Relaxed point defects in KAlP2 (P212121)

Each is one defect in a periodic cell, named by the atoms that it adds and removes. Nearby atoms may have rearranged, and its site needn't be the most stable one. Unless it was free, the lattice is the bulk crystal's, which may come from another functional.

One interstitial Al atom (Al17K16P32, charge -2, atomic moments summing to 0.5 μB), relaxed in r2SCAN:
65
Lattice="10.5315 0 0 5.2657 -10.5268 0 0 0 -14.5225" pbc="T T T"
Al 5.517 -7.611 -14.451
Al 3.185 -0.162 -14.453
Al 10.943 -8.087 -14.429
Al 8.023 -5.142 -14.327
Al 8.209 -7.912 -14.136
P 14.266 -8.706 -13.442
P 12.765 -7.044 -13.385
P 2.143 -1.89 -13.261
P 3.791 -3.415 -13.228
P 9.081 -3.363 -13.221
P 7.456 -1.814 -13.16
P 9.577 -9.308 -12.872
P 6.825 -6.549 -12.805
K 6.484 -9.683 -11.61
K 11.781 -4.475 -11.554
K 12.18 -9.597 -11.297
K 6.347 -3.971 -11.054
K 4.144 -6.859 -10.685
K 3.985 -1.419 -10.652
K 9.13 -7.057 -10.534
K 9.341 -1.867 -10.333
P 8.263 -9.726 -8.558
P 11.994 -6.106 -8.62
P 3.032 -4.502 -8.634
P 1.44 -0.792 -8.565
P 13.607 -9.773 -8.515
P 6.691 -6.097 -8.479
P 8.284 -4.539 -8.54
P 6.74 -0.814 -8.535
Al 10.127 -10.521 -7.291
Al 12.772 -7.924 -7.278
Al 4.823 -5.28 -7.253
Al 10.164 -5.306 -7.287
Al 2.239 -2.671 -7.325
Al 7.514 -2.687 -7.271
Al 7.483 -7.94 -7.215
Al 10.162 -0.031 -7.201
P 10.936 -8.713 -5.991
P 9.363 -7.126 -5.979
P 10.974 -3.49 -6.005
P 5.644 -3.424 -6.017
P 9.381 -1.93 -6.004
P 4.065 -1.843 -6.041
P 5.65 -8.712 -5.893
P 4.048 -7.13 -5.941
K 6.659 -6.138 -4.138
K 6.845 -0.956 -4.099
K 11.864 -6.433 -3.77
K 1.392 -1.167 -3.789
K 9.099 -8.924 -3.271
K 3.991 -3.485 -3.27
K 9.225 -3.836 -3.124
K 14.668 -8.772 -2.926
P 11.936 -4.164 -1.574
P 4.853 -5.948 -1.462
P 9.788 -1.034 -1.536
P 4.868 -0.847 -1.469
P 11.666 -9.746 -1.439
P 6.427 -4.37 -1.391
P 6.838 -9.293 -1.034
P 9.512 -6.554 -1.042
Al 2.987 -5.133 -0.199
Al 10.881 -2.612 -0.213
Al 8.204 -0.113 -0.15
Al 5.634 -2.589 -0.016

One interstitial P atom (Al16K16P33, charge +1), loosely relaxed in r2SCAN:
65
Lattice="10.5315 0 0 5.2657 -10.5268 0 0 0 -14.5225" pbc="T T T"
Al 5.824 -7.881 -14.488
Al 8.445 -5.278 -14.491
Al 11.058 -2.61 -14.495
Al 8.401 -0.049 -14.469
P 9.242 -8.714 -13.268
P 3.971 -3.441 -13.272
P 14.48 -8.699 -13.235
P 7.67 -7.138 -13.221
P 12.91 -7.123 -13.247
P 9.199 -3.411 -13.211
P 2.401 -1.87 -13.224
P 7.595 -1.857 -13.155
K 6.634 -9.776 -11.613
K 6.557 -4.572 -11.572
K 11.872 -4.462 -11.634
K 11.841 -9.662 -11.433
K 3.977 -7.091 -10.379
K 9.193 -7.049 -10.417
K 4.152 -1.866 -10.409
K 9.251 -1.875 -10.316
P 11.803 -5.944 -8.797
P 1.503 -0.86 -8.81
P 8.262 -9.735 -8.705
P 2.934 -4.462 -8.725
P 6.536 -6.094 -8.556
P 8.086 -4.486 -8.648
P 6.846 -0.548 -8.301
P 13.657 -9.548 -7.942
Al 9.989 -5.196 -7.382
Al 2.2 -2.662 -7.368
Al 10.029 -10.424 -7.277
Al 7.397 -7.952 -7.342
Al 4.716 -5.201 -7.322
Al 7.448 -2.651 -7.286
Al 10.436 -0.23 -7.252
Al 12.413 -7.541 -7.238
P 9.146 -6.999 -6.065
P 9.35 -1.931 -6.065
P 3.995 -1.798 -6.06
P 10.717 -8.561 -5.986
P 10.925 -3.486 -6.041
P 5.568 -3.379 -6.045
P 6.037 -9.15 -5.781
P 14.414 -8.803 -5.754
P 3.547 -6.656 -5.819
K 6.49 -6.123 -4.264
K 6.723 -0.633 -4.291
K 11.572 -6.04 -4.074
K 1.452 -1.155 -3.916
K 9.132 -8.704 -3.059
K 4.034 -3.528 -3.125
K 9.178 -3.418 -3.053
K 14.432 -8.578 -2.669
P 5.004 -0.815 -1.358
P 11.833 -9.768 -1.265
P 5.058 -6.044 -1.276
P 10.27 -6.039 -1.257
P 6.618 -4.474 -1.271
P 11.846 -4.461 -1.253
P 10.245 -0.797 -1.253
P 6.567 -9.763 -1.223
Al 11.071 -7.892 -0.013
Al 3.186 -5.292 -0.016
Al 5.802 -2.615 -0.019
Al 3.187 -0.056 -0.011

One interstitial P atom (Al16K16P33, charge +3), loosely relaxed in r2SCAN:
65
Lattice="10.5315 0 0 5.2657 -10.5268 0 0 0 -14.5225" pbc="T T T"
Al 11.092 -7.858 -14.506
Al 11.053 -2.688 -14.471
Al 5.788 -2.581 -14.464
Al 3.14 -0.071 -14.509
Al 3.074 -5.177 -14.322
P 7.746 -7.3 -14.085
P 14.514 -8.659 -13.408
P 9.172 -8.664 -13.235
P 12.926 -7.134 -13.169
P 9.2 -3.523 -13.179
P 7.665 -1.907 -13.166
P 2.295 -1.803 -13.16
P 3.919 -3.322 -13.145
P 6.012 -6.453 -13.024
K 6.49 -9.7 -11.383
K 11.834 -9.737 -11.42
K 11.823 -4.44 -11.336
K 6.374 -3.941 -10.974
K 9.165 -7.001 -10.281
K 3.97 -7.066 -10.239
K 9.281 -1.879 -10.192
K 3.832 -1.757 -10.218
P 8.158 -9.697 -8.574
P 13.416 -9.719 -8.598
P 2.888 -4.467 -8.555
P 6.584 -0.779 -8.557
P 6.588 -6.024 -8.491
P 11.845 -6.038 -8.506
P 8.163 -4.466 -8.468
P 1.316 -0.739 -8.502
Al 10.011 -10.46 -7.282
Al 15.247 -10.445 -7.269
Al 7.379 -7.891 -7.254
Al 12.64 -7.904 -7.257
Al 2.084 -2.636 -7.283
Al 4.716 -5.217 -7.238
Al 10.01 -5.224 -7.218
Al 7.362 -2.607 -7.235
P 5.529 -8.631 -5.972
P 3.943 -7.073 -5.961
P 9.235 -7.099 -5.969
P 5.51 -3.374 -5.96
P 10.778 -3.352 -5.98
P 3.953 -1.817 -6.05
P 9.2 -1.772 -5.978
P 10.809 -8.669 -5.941
K 1.353 -0.737 -4.464
K 6.584 -6.022 -4.328
K 11.86 -5.988 -4.335
K 6.491 -0.831 -4.239
K 14.267 -9.054 -3.384
K 9.238 -3.465 -3.219
K 9.195 -8.676 -3.102
K 3.872 -3.318 -3.121
P 6.567 -10.029 -1.509
P 10.382 -6.035 -1.36
P 6.548 -4.383 -1.362
P 11.939 -4.471 -1.291
P 10.207 -0.953 -1.31
P 5.011 -0.764 -1.26
P 11.843 -9.752 -1.199
P 5.238 -5.907 -0.538
Al 5.712 -8.202 -0.443
Al 8.524 -5.125 -0.214
Al 8.41 -0.148 -0.008

One interstitial P atom (Al16K16P33, charge -1), relaxed in r2SCAN:
65
Lattice="10.5315 0 0 5.2657 -10.5268 0 0 0 -14.5225" pbc="T T T"
Al 11.104 -2.638 -14.508
Al 3.194 -0.08 -14.519
Al 5.69 -7.802 -14.261
P 7.975 -7.216 -13.722
P 9.4 -8.805 -13.285
P 14.303 -8.829 -13.284
P 12.879 -7.135 -13.293
P 3.998 -3.475 -13.196
P 9.254 -3.443 -13.209
P 2.423 -1.907 -13.214
P 7.651 -1.89 -13.231
P 6.471 -6.832 -12.24
K 6.457 -9.937 -11.574
K 11.887 -4.568 -11.531
K 11.876 -9.737 -11.44
K 6.442 -3.991 -11.119
K 4.001 -7.105 -10.383
K 9.034 -7.038 -10.438
K 9.214 -1.89 -10.26
K 3.818 -1.795 -10.291
P 13.38 -9.771 -8.551
P 8.091 -9.736 -8.563
P 11.796 -6.07 -8.532
P 2.839 -4.488 -8.541
P 8.115 -4.494 -8.465
P 1.259 -0.792 -8.507
P 6.531 -0.817 -8.515
P 6.53 -6.038 -8.386
Al 9.93 -10.506 -7.256
Al 12.585 -7.935 -7.265
Al 15.212 -10.515 -7.219
Al 7.32 -7.929 -7.221
Al 9.962 -5.274 -7.22
Al 4.658 -5.249 -7.198
Al 2.041 -2.658 -7.244
Al 7.309 -2.661 -7.213
P 10.753 -8.7 -5.953
P 3.887 -7.138 -5.957
P 9.177 -7.135 -5.955
P 9.168 -1.851 -5.955
P 3.872 -1.827 -5.973
P 5.478 -8.698 -5.914
P 5.446 -3.398 -5.937
P 10.746 -3.42 -5.94
K 6.565 -6.024 -4.251
K 11.858 -6.036 -4.272
K 6.527 -0.788 -4.269
K 1.303 -0.796 -4.122
K 9.139 -8.65 -2.98
K 3.997 -3.467 -3.031
K 9.244 -3.382 -3.029
K 14.528 -8.675 -2.941
P 10.396 -6.028 -1.454
P 11.828 -9.822 -1.441
P 4.993 -0.877 -1.352
P 5.075 -6.09 -1.325
P 6.64 -4.504 -1.299
P 11.951 -4.451 -1.286
P 10.303 -0.817 -1.27
P 6.535 -9.696 -1.073
Al 11.136 -7.922 -0.124
Al 8.605 -5.213 -0.105
Al 8.354 -0.094 -0.083
Al 3.258 -5.315 -0.006
Al 5.819 -2.684 -0.001

One interstitial P atom (Al16K16P33, charge -3), relaxed in r2SCAN:
65
Lattice="10.5315 0 0 5.2657 -10.5268 0 0 0 -14.5225" pbc="T T T"
Al 5.761 -2.721 -14.5
Al 10.992 -2.688 -14.519
Al 5.543 -7.817 -14.297
P 7.818 -7.233 -13.755
P 9.265 -8.819 -13.258
P 12.829 -7.136 -13.273
P 2.309 -1.927 -13.254
P 14.218 -8.868 -13.213
P 3.905 -3.484 -13.23
P 9.189 -3.509 -13.181
P 7.575 -1.952 -13.173
P 6.272 -6.678 -12.353
K 6.392 -9.777 -11.488
K 11.952 -4.507 -11.223
K 11.729 -9.222 -11.026
K 6.193 -3.904 -10.837
K 8.794 -6.879 -10.577
K 3.984 -1.353 -10.591
K 9.229 -1.896 -10.222
K 3.951 -6.996 -10.141
P 11.395 -6.686 -8.881
P 3.552 -3.959 -8.883
P 13.474 -9.856 -8.459
P 8.244 -9.674 -8.526
P 6.6 -0.879 -8.485
P 1.411 -0.742 -8.507
P 8.201 -4.525 -8.438
P 6.641 -6.078 -8.307
Al 12.5 -7.987 -7.356
Al 10.097 -5.492 -7.391
Al 2.369 -2.651 -7.423
Al 4.773 -5.067 -7.295
Al 10.044 -10.512 -7.175
Al 7.397 -2.711 -7.17
Al 10.077 -0.025 -7.213
Al 7.453 -7.929 -7.129
P 3.889 -7.052 -6.16
P 11.009 -3.561 -6.196
P 9.4 -1.991 -6.041
P 5.474 -8.647 -5.938
P 10.85 -8.742 -5.775
P 9.276 -7.151 -5.79
P 5.575 -3.365 -5.765
P 3.987 -1.796 -5.827
K 6.508 -6.059 -4.312
K 11.944 -6.074 -4.257
K 1.297 -0.855 -4.198
K 6.693 -0.826 -4.191
K 9.285 -3.62 -3.268
K 9.11 -8.725 -2.959
K 14.457 -8.7 -3.048
K 3.936 -3.445 -3.012
P 11.763 -9.831 -1.366
P 4.981 -6.1 -1.392
P 10.325 -6.081 -1.422
P 6.571 -4.521 -1.333
P 11.867 -4.488 -1.294
P 4.933 -0.887 -1.301
P 10.172 -0.877 -1.302
P 6.405 -9.742 -1.096
Al 11.059 -7.942 -0.055
Al 8.514 -5.235 -0.113
Al 3.188 -5.332 -0.015
Al 3.085 -0.097 -0.003
Al 8.268 -0.137 -0.013

One interstitial P atom (Al16K16P33, charge +2, atomic moments summing to 0.5 μB), loosely relaxed in r2SCAN:
65
Lattice="10.5315 0 0 5.2657 -10.5268 0 0 0 -14.5225" pbc="T T T"
Al 11.048 -2.679 -14.498
Al 5.766 -2.599 -14.48
Al 3.08 -5.209 -14.296
P 7.752 -7.291 -14.048
P 14.458 -8.781 -13.329
P 9.187 -8.683 -13.25
P 12.909 -7.18 -13.177
P 9.199 -3.529 -13.211
P 7.644 -1.93 -13.189
P 2.279 -1.803 -13.162
P 3.903 -3.329 -13.136
P 6.104 -6.279 -12.949
K 11.839 -9.759 -11.442
K 6.511 -9.641 -11.385
K 11.825 -4.461 -11.362
K 6.322 -3.819 -10.893
K 3.976 -7.053 -10.287
K 9.151 -6.964 -10.336
K 9.3 -1.848 -10.246
K 3.794 -1.723 -10.246
P 8.167 -9.688 -8.572
P 13.419 -9.723 -8.606
P 2.895 -4.459 -8.564
P 6.585 -0.786 -8.561
P 6.601 -6.021 -8.504
P 11.849 -6.037 -8.519
P 8.183 -4.459 -8.493
P 1.323 -0.734 -8.511
Al 10.012 -10.471 -7.278
Al 15.251 -10.452 -7.276
Al 7.387 -7.882 -7.255
Al 12.641 -7.905 -7.273
Al 2.103 -2.624 -7.281
Al 4.729 -5.213 -7.249
Al 10.015 -5.227 -7.226
Al 7.369 -2.619 -7.244
P 5.53 -8.637 -5.979
P 3.947 -7.074 -5.973
P 9.239 -7.096 -5.963
P 5.52 -3.379 -5.963
P 10.797 -3.358 -5.982
P 3.952 -1.809 -6.024
P 9.21 -1.784 -5.992
P 10.819 -8.672 -5.947
K 1.339 -0.752 -4.409
K 6.579 -6.043 -4.316
K 11.863 -6.003 -4.33
K 6.502 -0.829 -4.234
K 14.309 -8.996 -3.318
K 9.241 -3.486 -3.228
K 9.208 -8.694 -3.099
K 3.884 -3.331 -3.129
P 6.525 -9.974 -1.476
P 10.392 -6.045 -1.385
P 6.539 -4.406 -1.381
P 10.191 -0.96 -1.353
P 11.816 -9.775 -1.258
P 11.955 -4.487 -1.276
P 4.975 -0.794 -1.28
P 5.258 -5.909 -0.45
Al 5.688 -8.218 -0.261
Al 8.53 -5.149 -0.235
Al 11.095 -7.884 -0.012
Al 3.113 -0.075 -0.005
Al 8.38 -0.145 -0.034

K in place of one Al atom (Al15K17P32, charge +2), relaxed in r2SCAN:
64
Lattice="10.5315 0 0 5.2657 -10.5268 0 0 0 -14.5225" pbc="T T T"
Al 3.032 -5.148 -14.356
Al 5.878 -2.609 -14.378
Al 11.122 -2.58 -14.371
Al 8.638 -5.213 -14.206
P 4.236 -7.941 -13.745
P 9.221 -8.699 -13.582
P 7.768 -1.621 -13.268
P 12.816 -7.082 -13.156
P 3.993 -3.373 -13.129
P 9.257 -3.252 -13.057
P 2.422 -1.811 -13.048
P 8.046 -7.094 -12.867
K 6.485 -9.666 -11.586
K 11.629 -9.766 -11.456
K 6.579 -4.535 -11.418
K 11.757 -4.412 -11.315
K 3.899 -7.044 -10.294
K 3.904 -1.91 -10.167
K 9.15 -1.884 -10.165
K 9.266 -7.194 -9.962
P 8.049 -9.775 -8.608
P 13.369 -9.732 -8.631
P 6.53 -0.789 -8.564
P 6.493 -6.063 -8.47
P 11.809 -6.018 -8.496
P 2.84 -4.458 -8.523
P 8.072 -4.507 -8.529
P 1.226 -0.818 -8.532
Al 9.928 -10.501 -7.33
Al 15.179 -10.497 -7.286
Al 7.284 -7.959 -7.265
Al 12.619 -7.895 -7.307
Al 7.273 -2.66 -7.274
Al 9.92 -5.255 -7.219
Al 4.649 -5.22 -7.21
Al 2.014 -2.655 -7.234
P 10.764 -8.67 -6.103
P 5.448 -8.684 -5.953
P 9.148 -7.156 -5.985
P 9.132 -1.865 -6.031
P 3.87 -1.783 -5.977
P 3.877 -7.103 -5.944
P 5.439 -3.355 -5.928
P 10.7 -3.441 -5.935
K 6.552 -5.909 -4.493
K 1.11 -0.887 -4.474
K 6.705 -0.694 -4.383
K 11.731 -6.138 -4.198
K 9.182 -9.587 -3.681
K 14.637 -8.713 -3.033
K 3.907 -3.333 -2.999
K 9.103 -3.344 -2.951
P 6.871 -10.308 -1.66
K 7.696 -7.442 -1.682
P 11.951 -9.685 -1.382
P 10.317 -5.887 -1.264
P 11.871 -4.331 -1.25
P 5.225 -0.84 -1.31
P 10.349 -0.806 -1.167
P 4.823 -6.339 -0.86
P 6.483 -4.782 -0.745
Al 11.137 -7.828 -0.163
Al 13.844 -10.254 -0.073
Al 3.254 -0.264 -0.09

K in place of one Al atom (Al15K17P32, charge -2), relaxed in r2SCAN:
64
Lattice="10.5315 0 0 5.2657 -10.5268 0 0 0 -14.5225" pbc="T T T"
Al 11.196 -7.898 -14.514
Al 13.851 -10.46 -14.449
Al 8.576 -5.326 -14.403
P 9.376 -8.788 -13.293
P 4.043 -3.426 -13.302
P 7.701 -1.805 -13.252
P 13.031 -7.104 -13.245
P 9.253 -3.371 -13.228
P 2.433 -1.876 -13.244
P 14.447 -8.791 -12.925
P 8.412 -6.902 -12.669
K 6.731 -9.631 -11.581
K 11.693 -4.681 -11.64
K 6.666 -4.561 -11.577
K 11.842 -9.822 -11.531
K 3.89 -1.878 -10.38
K 9.182 -1.749 -10.408
K 3.885 -7.106 -10.284
K 9.41 -7.37 -9.892
P 13.303 -9.73 -8.564
P 8.089 -4.471 -8.586
P 2.833 -4.449 -8.591
P 8.029 -9.782 -8.536
P 6.514 -6.04 -8.54
P 11.807 -6.008 -8.5
P 1.198 -0.808 -8.534
P 6.482 -0.787 -8.548
Al 9.905 -10.511 -7.267
Al 15.137 -10.499 -7.288
Al 7.258 -7.914 -7.271
Al 12.553 -7.897 -7.263
Al 4.665 -5.218 -7.269
Al 9.92 -5.223 -7.258
Al 2.018 -2.658 -7.286
Al 7.267 -2.657 -7.296
P 5.413 -8.66 -6.005
P 10.706 -8.667 -5.995
P 3.863 -7.086 -6.024
P 9.128 -7.104 -6.03
P 5.443 -3.391 -5.967
P 10.706 -3.414 -5.969
P 9.112 -1.856 -6.027
P 3.867 -1.839 -6.017
K 1.187 -0.757 -4.556
K 6.569 -5.912 -4.306
K 6.6 -0.77 -4.207
K 11.94 -6.024 -4.144
K 9.298 -8.7 -3.016
K 9.251 -3.437 -2.96
K 14.709 -8.637 -2.915
K 3.606 -2.906 -2.893
P 6.913 -10.284 -1.776
P 4.849 -5.636 -1.811
P 12.049 -9.683 -1.32
P 10.314 -6.107 -1.323
P 10.313 -0.851 -1.333
P 5.224 -0.729 -1.308
P 6.691 -4.521 -1.237
P 11.852 -4.512 -1.243
K 6.25 -7.748 -0.129
Al 3.283 -5.292 -0.108
Al 3.252 -0.092 -0.102
Al 5.927 -2.62 -0.049
Al 11.096 -2.63 -0.009

K in place of one Al atom (Al15K17P32, charge +1, atomic moments summing to 0.5 μB), loosely relaxed in r2SCAN:
64
Lattice="10.5315 0 0 5.2657 -10.5268 0 0 0 -14.5225" pbc="T T T"
Al 3.044 -5.15 -14.379
Al 5.897 -2.573 -14.39
Al 11.104 -2.572 -14.431
Al 8.623 -5.181 -14.217
P 4.286 -7.928 -13.837
P 9.302 -8.711 -13.417
P 3.99 -3.352 -13.165
P 7.77 -1.596 -13.242
P 12.879 -7.079 -13.148
P 9.266 -3.228 -13.067
P 2.401 -1.803 -13.098
P 8.078 -7.036 -12.83
K 6.523 -9.633 -11.664
K 6.588 -4.516 -11.451
K 11.707 -9.749 -11.447
K 11.767 -4.437 -11.374
K 3.92 -7.051 -10.312
K 3.883 -1.879 -10.226
K 9.149 -1.881 -10.18
K 9.282 -7.231 -9.966
P 8.038 -9.781 -8.593
P 13.356 -9.742 -8.61
P 6.516 -0.799 -8.551
P 6.485 -6.068 -8.486
P 11.814 -6.02 -8.512
P 2.848 -4.46 -8.532
P 8.063 -4.512 -8.541
P 1.219 -0.825 -8.528
Al 9.913 -10.515 -7.316
Al 15.171 -10.513 -7.28
Al 7.27 -7.954 -7.265
Al 12.601 -7.897 -7.305
Al 7.264 -2.675 -7.27
Al 9.918 -5.258 -7.238
Al 4.654 -5.23 -7.205
Al 2.018 -2.663 -7.238
P 10.742 -8.67 -6.103
P 5.436 -8.692 -5.962
P 3.866 -7.112 -5.95
P 9.133 -7.143 -5.998
P 9.123 -1.88 -6.036
P 3.868 -1.803 -5.965
P 10.698 -3.453 -5.949
P 5.441 -3.375 -5.908
K 1.097 -0.918 -4.463
K 6.491 -5.963 -4.349
K 6.702 -0.7 -4.338
K 11.73 -6.16 -4.164
K 9.177 -9.506 -3.624
K 14.662 -8.734 -3.014
K 9.091 -3.414 -2.97
K 3.893 -3.266 -2.933
P 6.868 -10.348 -1.714
P 11.958 -9.653 -1.369
K 7.636 -7.522 -1.431
P 11.858 -4.365 -1.262
P 10.304 -0.864 -1.281
P 5.219 -0.792 -1.295
P 10.301 -5.924 -1.246
P 4.818 -6.29 -0.959
P 6.495 -4.723 -0.831
Al 13.882 -10.277 -0.112
Al 11.15 -7.831 -0.089
Al 3.234 -0.183 -0.09

K in place of one Al atom (Al15K17P32, charge -1, atomic moments summing to 0.5 μB), relaxed in r2SCAN:
64
Lattice="10.5315 0 0 5.2657 -10.5268 0 0 0 -14.5225" pbc="T T T"
Al 5.925 -2.616 -14.52
Al 11.115 -2.623 -14.496
Al 13.802 -10.476 -14.439
Al 8.63 -5.333 -14.395
P 9.378 -8.772 -13.396
P 13.06 -7.101 -13.355
P 4.049 -3.42 -13.257
P 9.273 -3.381 -13.21
P 2.45 -1.865 -13.218
P 7.716 -1.815 -13.216
P 14.369 -8.798 -12.912
P 8.423 -6.939 -12.702
K 6.72 -9.657 -11.565
K 11.744 -4.674 -11.621
K 6.677 -4.561 -11.552
K 11.757 -9.842 -11.496
K 3.885 -7.099 -10.268
K 3.887 -1.906 -10.317
K 9.184 -1.804 -10.345
K 9.354 -7.311 -9.857
P 8.034 -9.78 -8.55
P 13.313 -9.736 -8.577
P 2.832 -4.457 -8.589
P 8.086 -4.475 -8.573
P 6.508 -6.041 -8.534
P 11.805 -6.014 -8.509
P 1.204 -0.809 -8.536
P 6.493 -0.794 -8.545
Al 9.911 -10.506 -7.282
Al 15.143 -10.499 -7.289
Al 7.26 -7.921 -7.272
Al 12.557 -7.903 -7.271
Al 4.661 -5.22 -7.261
Al 9.925 -5.22 -7.25
Al 2.015 -2.663 -7.287
Al 7.273 -2.659 -7.281
P 5.416 -8.662 -6.001
P 10.709 -8.669 -6.003
P 3.862 -7.09 -6.015
P 9.133 -7.109 -6.034
P 5.442 -3.39 -5.957
P 10.708 -3.41 -5.957
P 3.869 -1.834 -6.037
P 9.118 -1.849 -6.014
K 1.214 -0.745 -4.566
K 6.593 -5.925 -4.337
K 6.581 -0.741 -4.269
K 11.893 -6.016 -4.202
K 9.294 -8.698 -3.038
K 14.687 -8.633 -2.952
K 9.224 -3.378 -2.951
K 3.628 -2.942 -2.98
P 6.891 -10.253 -1.755
P 4.896 -5.621 -1.786
P 12.045 -9.718 -1.357
P 10.331 -6.077 -1.361
P 11.86 -4.473 -1.263
P 5.228 -0.771 -1.32
P 10.334 -0.817 -1.262
P 6.689 -4.542 -1.143
Al 11.21 -7.894 -0.08
K 6.187 -7.768 -0.08
Al 3.296 -5.216 -0.131
Al 3.253 -0.131 -0.125

K in place of one P atom (Al16K17P31, charge +2), relaxed in r2SCAN:
64
Lattice="10.5315 0 0 5.2657 -10.5268 0 0 0 -14.5225" pbc="T T T"
P 9.225 -8.674 -13.327
P 14.502 -8.677 -13.26
P 7.648 -7.118 -13.279
P 3.94 -3.385 -13.255
P 9.24 -3.432 -13.277
P 7.663 -1.86 -13.277
P 12.918 -7.1 -13.226
P 2.362 -1.813 -13.247
K 11.755 -9.83 -11.689
K 6.59 -4.44 -11.657
K 6.625 -9.667 -11.502
K 11.848 -4.466 -11.467
K 9.202 -1.701 -10.457
K 9.287 -7.05 -10.379
K 3.901 -7.084 -10.336
K 3.789 -1.843 -10.313
P 13.116 -9.714 -8.776
P 6.624 -5.777 -8.784
P 8.219 -4.251 -8.634
P 6.348 -0.792 -8.62
P 2.819 -4.447 -8.453
P 7.978 -9.592 -8.433
P 1.146 -0.619 -8.438
P 11.792 -5.987 -8.299
Al 14.95 -10.238 -7.421
Al 7.154 -7.592 -7.445
Al 4.788 -5.271 -7.375
Al 9.882 -10.463 -7.252
Al 12.566 -7.975 -7.31
Al 7.299 -2.519 -7.282
Al 9.877 -5.087 -7.175
Al 1.971 -2.561 -7.221
P 4.658 -7.783 -6.539
P 9.042 -7.032 -5.984
P 5.48 -3.431 -5.988
P 3.883 -1.855 -5.963
P 9.084 -1.545 -5.962
P 10.654 -8.607 -5.939
P 10.621 -3.174 -5.9
K 6.943 -10.001 -5.278
K 11.776 -5.906 -4.327
K 6.453 -0.687 -4.224
K 6.603 -6.006 -4.143
K 1.731 -1.886 -3.283
K 14.414 -8.738 -3.109
K 4.28 -3.538 -3.028
K 9.012 -3.284 -2.985
K 9.302 -8.568 -2.898
P 6.581 -9.73 -1.42
P 10.323 -6.005 -1.367
P 11.856 -9.735 -1.282
P 5.003 -6.064 -1.323
P 11.889 -4.434 -1.308
P 5.014 -0.788 -1.332
P 10.255 -0.759 -1.304
P 6.587 -4.5 -1.225
Al 5.813 -7.893 -0.056
Al 3.16 -0.004 -0.053
Al 11.095 -7.839 -0.036
Al 3.182 -5.266 0.001
Al 8.479 -5.299 -0.024
Al 5.798 -2.601 -0.006
Al 11.061 -2.593 -0.002
Al 8.44 -0.002 -0.002

K in place of one P atom (Al16K17P31, charge -2), relaxed in r2SCAN:
64
Lattice="10.5315 0 0 5.2657 -10.5268 0 0 0 -14.5225" pbc="T T T"
Al 10.939 -7.837 -14.497
Al 8.381 -5.208 -14.484
Al 3.088 -5.132 -14.512
Al 5.723 -2.498 -14.493
P 2.093 -1.628 -13.615
P 14.509 -8.725 -13.526
P 12.933 -7.115 -13.363
P 3.711 -3.175 -13.342
P 9.166 -8.621 -13.136
P 7.601 -7.025 -13.105
P 9.14 -3.384 -13.124
P 7.531 -1.821 -13.057
K 6.532 -9.722 -11.568
K 11.974 -9.594 -11.473
K 11.875 -4.285 -11.465
K 6.497 -4.487 -11.434
K 4.214 -1.759 -10.518
K 4.003 -7.067 -10.447
K 9.243 -7.092 -10.239
K 9.269 -1.859 -10.24
P 8.371 -9.833 -8.782
P 1.583 -0.919 -8.828
P 11.973 -6.044 -8.551
P 8.126 -4.554 -8.564
P 3.067 -4.515 -8.595
P 6.804 -0.65 -8.58
P 13.657 -9.578 -8.493
P 6.55 -6.174 -8.417
Al 5.191 -10.358 -7.507
Al 7.272 -8.237 -7.36
Al 7.502 -2.572 -7.354
Al 10.149 -10.504 -7.325
Al 10.04 -5.246 -7.335
Al 2.279 -2.668 -7.337
Al 12.836 -7.76 -7.087
Al 4.753 -5.311 -7.05
P 9.451 -1.695 -6.278
P 9.178 -7.204 -6.157
P 10.88 -8.661 -6.053
P 10.907 -3.363 -6.08
P 5.715 -3.349 -6.022
P 4.077 -1.808 -5.994
P 3.823 -6.836 -5.532
K 5.029 -9.769 -4.275
K 11.548 -5.949 -4.317
K 6.785 -0.937 -3.993
K 6.71 -6.478 -3.868
K 4.069 -4.008 -3.46
K 8.969 -3.735 -3.516
K 9.527 -8.781 -3.282
K 1.951 -1.538 -2.964
K 13.772 -7.881 -2.296
P 9.519 -1.262 -1.75
P 6.949 -9.073 -1.714
P 10.161 -6.045 -1.348
P 11.748 -4.469 -1.329
P 6.597 -4.284 -1.273
P 4.875 -0.761 -1.317
P 11.681 -9.728 -1.202
P 5.043 -5.825 -1.099
Al 8.308 -10.234 -0.21
Al 10.705 -2.571 -0.247
Al 5.934 -7.775 -0.126
Al 8.316 -0.167 -0.141

K in place of one P atom (Al16K17P31, charge +1, atomic moments summing to 0.4 μB), loosely relaxed in r2SCAN:
64
Lattice="10.5315 0 0 5.2657 -10.5268 0 0 0 -14.5225" pbc="T T T"
Al 3.175 -5.245 -14.511
P 9.225 -8.658 -13.34
P 14.504 -8.662 -13.253
P 7.647 -7.105 -13.299
P 9.243 -3.423 -13.287
P 7.67 -1.849 -13.283
P 12.917 -7.084 -13.215
P 3.933 -3.362 -13.245
P 2.353 -1.791 -13.234
K 11.741 -9.834 -11.677
K 6.593 -4.424 -11.682
K 6.634 -9.624 -11.454
K 11.828 -4.467 -11.402
K 9.223 -1.691 -10.437
K 3.857 -7.098 -10.273
K 9.298 -7.077 -10.319
K 3.773 -1.867 -10.241
P 6.617 -5.763 -8.867
P 13.149 -9.725 -8.798
P 8.232 -4.258 -8.669
P 6.375 -0.798 -8.64
P 8.015 -9.564 -8.428
P 2.786 -4.504 -8.43
P 1.183 -0.606 -8.421
P 11.792 -6.079 -8.177
Al 14.975 -10.221 -7.399
Al 7.126 -7.528 -7.433
Al 4.806 -5.297 -7.394
Al 7.314 -2.529 -7.293
Al 9.943 -10.435 -7.234
Al 12.609 -8.096 -7.17
Al 1.976 -2.578 -7.221
Al 9.823 -5.142 -7.146
P 4.734 -7.793 -6.549
P 5.498 -3.454 -5.995
P 3.9 -1.871 -5.986
P 9.089 -1.542 -5.955
P 10.685 -8.625 -5.866
P 8.908 -6.995 -5.928
P 10.61 -3.197 -5.939
K 7.126 -9.903 -5.325
K 11.782 -5.94 -4.405
K 6.445 -0.708 -4.233
K 6.491 -6.04 -4.146
K 1.624 -1.875 -3.401
K 14.393 -8.843 -3.28
K 8.991 -3.353 -3.069
K 4.251 -3.499 -3.035
K 9.309 -8.528 -2.897
P 6.573 -9.726 -1.433
P 10.338 -5.983 -1.369
P 11.861 -9.718 -1.282
P 4.985 -6.049 -1.314
P 11.901 -4.409 -1.323
P 5.014 -0.768 -1.324
P 10.246 -0.757 -1.308
P 6.574 -4.486 -1.225
Al 8.416 -10.516 -0.056
Al 5.805 -7.888 -0.068
Al 13.708 -10.51 -0.003
Al 11.101 -7.822 -0.036
Al 8.481 -5.285 -0.039
Al 5.795 -2.585 -0.004
Al 11.065 -2.582 -0.009
